Relaxed structures: P6/mmm LaGa2(10-12) on Pm-3m NbO(100)

1 cell of LaGa2(10-12) on 2 of NbO(100), with [1-210] along [010]; the film is strained by −1.8% and −2.8% in the plane and +1.9% along its normal. The learned potential PET-MAD placed the film on the substrate, for up to three pairs of terminations. DFT then relaxed up to 6 Å on each side of the interface, with the rest of the substrate held and the rest of the film rigid, and the same atoms of each slab alone.

The interface (14 Ga, 7 La, 18 Nb and 18 O atoms), relaxed in r2SCAN+rVV10:
57
Lattice="4.2084 0 0 0 8.4168 0 0 0 38.4" pbc="T T F"
O 2.096 0.006 6.907
O 4.202 2.11 6.908
O 2.096 4.214 6.907
O 4.202 6.318 6.908
Nb 2.103 2.116 7.037
Nb 2.103 6.325 7.037
Nb 4.204 2.11 8.93
Nb 2.101 4.202 8.93
Nb 4.204 6.319 8.93
Nb 2.101 8.41 8.93
O 4.204 0.006 9.099
O 4.204 4.214 9.099
O 2.093 0.007 11.123
O 4.203 2.107 11.124
O 2.093 4.215 11.123
O 4.203 6.315 11.124
Nb 2.101 2.11 11.195
Nb 2.101 6.318 11.195
Nb 2.098 0.006 13.23
Nb 4.202 2.106 13.232
Nb 2.098 4.212 13.226
Nb 4.203 6.316 13.211
O 4.203 0.006 13.275
O 4.203 4.21 13.264
O 4.203 2.148 15.327
O 2.098 4.201 15.319
O 4.203 6.284 15.287
Nb 2.099 2.096 15.357
Nb 2.098 6.326 15.355
O 2.098 8.415 15.361
O 4.203 0.011 17.127
Nb 2.099 4.293 17.403
Nb 4.202 6.309 17.373
Nb 4.201 2.031 17.477
O 4.203 4.123 17.518
Nb 2.099 8.412 17.506
Ga 2.096 6.222 19.228
Ga 4.2 7.367 19.972
Ga 4.199 1.319 20.34
La 4.2 4.286 20.307
Ga 2.095 2.086 21.618
La 2.096 7.504 22.214
Ga 2.096 4.259 22.8
Ga 4.2 5.302 23.484
La 4.199 2.127 24.045
Ga 4.2 7.366 24.762
Ga 2.096 8.397 25.411
La 2.096 5.219 26.06
Ga 2.089 2.043 26.703
Ga 4.193 3.057 27.375
La 4.206 8.308 27.9
Ga 4.196 5.149 28.635
Ga 2.092 6.216 29.321
La 2.095 3.026 29.872
Ga 2.096 8.282 30.778
Ga 4.2 1.154 30.978
La 4.197 6.213 31.547

The strained slab of P6/mmm LaGa2(10-12) alone (14 Ga and 7 La atoms), relaxed in r2SCAN+rVV10:
21
Lattice="4.2084 0 0 0 8.4168 0 0 0 25.6" pbc="T T F"
Ga 2.092 6.199 6.572
Ga 4.196 7.36 7.159
La 4.196 4.264 7.43
Ga 4.196 1.164 8.258
Ga 2.091 2.231 8.936
La 2.092 7.567 9.517
Ga 2.091 4.412 10.005
Ga 4.196 5.355 10.827
La 4.196 2.25 11.398
Ga 4.197 7.468 12.061
Ga 2.093 0.083 12.71
La 2.093 5.322 13.358
Ga 2.086 2.146 14.001
Ga 4.19 3.159 14.674
La 4.202 8.411 15.198
Ga 4.192 5.252 15.934
Ga 2.089 6.318 16.62
La 2.091 3.128 17.171
Ga 2.092 8.384 18.076
Ga 4.196 1.257 18.276
La 4.193 6.316 18.846

The interface (14 Ga, 7 La, 18 Nb and 18 O atoms), relaxed in r2SCAN+rVV10:
57
Lattice="4.2084 0 0 0 8.4168 0 0 0 38.4" pbc="T T F"
O 2.096 0.006 6.874
O 4.202 2.11 6.876
O 2.096 4.214 6.874
O 4.202 6.318 6.876
Nb 2.103 2.116 7.004
Nb 2.103 6.325 7.004
Nb 4.204 2.11 8.897
Nb 2.101 4.202 8.897
Nb 4.204 6.319 8.897
Nb 2.101 8.41 8.897
O 4.204 0.006 9.066
O 4.204 4.214 9.066
O 2.093 0.007 11.09
O 4.203 2.107 11.091
O 2.093 4.215 11.09
O 4.203 6.315 11.091
Nb 2.101 2.11 11.163
Nb 2.101 6.318 11.163
O 4.196 0.004 13.219
Nb 0.003 2.113 13.172
Nb 2.097 4.208 13.2
O 4.2 4.218 13.234
Nb 4.196 6.319 13.208
Nb 2.093 8.415 13.177
O 2.075 0.038 15.229
Nb 2.084 2.139 15.316
O 4.176 2.086 15.252
O 2.122 4.224 15.33
Nb 2.081 6.31 15.31
O 4.181 6.314 15.333
O 4.041 0.065 17.307
Nb 0.127 2.19 17.348
Nb 1.947 8.258 17.289
O 0.046 4.253 17.388
Nb 2.151 4.271 17.503
Nb 4.201 6.337 17.523
Ga 2.256 6.242 19.474
La 2.495 1.194 19.667
Ga 0.24 7.154 20.604
La 0.238 4.081 20.968
Ga 0.321 0.908 21.949
Ga 2.404 2.018 22.561
La 2.381 7.212 23.091
Ga 2.373 4.106 23.698
Ga 0.268 5.091 24.386
La 0.274 1.904 25.074
Ga 0.274 7.143 25.723
Ga 2.378 8.174 26.372
La 2.385 4.954 26.951
Ga 2.376 1.863 27.655
Ga 0.272 2.785 28.529
La 0.279 8.084 28.82
Ga 0.274 5.048 29.443
Ga 2.378 6.129 30.055
La 2.38 3.028 30.913
Ga 2.38 8.365 31.115
Ga 0.275 1.098 31.678

The strained slab of P6/mmm LaGa2(10-12) alone (14 Ga and 7 La atoms), relaxed in r2SCAN+rVV10:
21
Lattice="4.2084 0 0 0 8.4168 0 0 0 25.6" pbc="T T F"
La 2.286 1.122 6.651
Ga 2.288 6.141 7.202
Ga 0.183 7.423 7.452
La 0.184 4.249 8.383
Ga 0.183 1.027 8.96
Ga 2.288 2.102 9.626
La 2.289 7.356 10.313
Ga 2.288 4.174 10.903
Ga 0.184 5.2 11.555
La 0.183 1.999 12.246
Ga 0.183 7.238 12.895
Ga 2.288 8.269 13.544
La 2.294 5.048 14.123
Ga 2.285 1.958 14.827
Ga 0.182 2.88 15.702
La 0.189 8.179 15.993
Ga 0.183 5.143 16.615
Ga 2.288 6.224 17.227
La 2.29 3.123 18.085
Ga 2.29 0.043 18.288
Ga 0.184 1.192 18.851

The interface (14 Ga, 7 La, 18 Nb and 18 O atoms), relaxed in r2SCAN+rVV10:
57
Lattice="4.2084 0 0 0 8.4168 0 0 0 38.4" pbc="T T F"
O 4.2 0.013 6.764
O 4.2 4.221 6.764
Nb 4.202 2.119 7.324
Nb 2.091 4.194 7.325
Nb 4.202 6.328 7.324
Nb 2.091 8.402 7.325
Nb 2.103 2.11 9.214
Nb 2.103 6.318 9.214
O 2.093 0.004 9.377
O 4.205 2.092 9.377
O 2.093 4.212 9.377
O 4.205 6.3 9.377
O 4.205 0.001 11.475
Nb 0 2.104 11.503
Nb 2.103 4.193 11.503
O 4.205 4.209 11.475
Nb 0 6.312 11.503
Nb 2.103 8.402 11.503
Nb 2.103 2.087 13.527
Nb 2.103 6.315 13.531
O 4.207 2.075 13.596
O 2.102 4.205 13.599
O 4.207 6.323 13.606
O 2.102 8.409 13.599
O 4.207 4.2 15.614
O 4.207 8.403 15.637
Nb 4.206 2.094 15.719
Nb 2.103 4.206 15.723
Nb 2.103 8.391 15.719
Nb 4.206 6.303 15.761
Nb 2.103 2.166 17.692
O 2.102 0.01 17.802
O 4.207 1.987 17.778
O 2.103 4.169 17.815
Nb 2.103 6.217 17.778
O 4.207 6.449 17.807
La 4.207 0.08 19.35
Ga 4.207 5.201 20.383
Ga 2.103 6.453 20.724
La 2.103 3.297 21.221
Ga 2.102 0.224 21.847
Ga 4.206 1.155 22.679
La 4.206 6.491 23.298
Ga 4.208 3.332 23.758
Ga 2.104 4.279 24.547
La 2.101 1.127 25.182
Ga 2.101 6.366 25.831
Ga 4.205 7.397 26.479
La 0.004 4.177 27.059
Ga 4.203 1.087 27.763
Ga 2.099 2.009 28.637
La 2.107 7.307 28.928
Ga 2.101 4.272 29.551
Ga 4.205 5.352 30.162
La 4.207 2.252 31.021
Ga 4.207 7.589 31.223
Ga 2.102 0.321 31.786
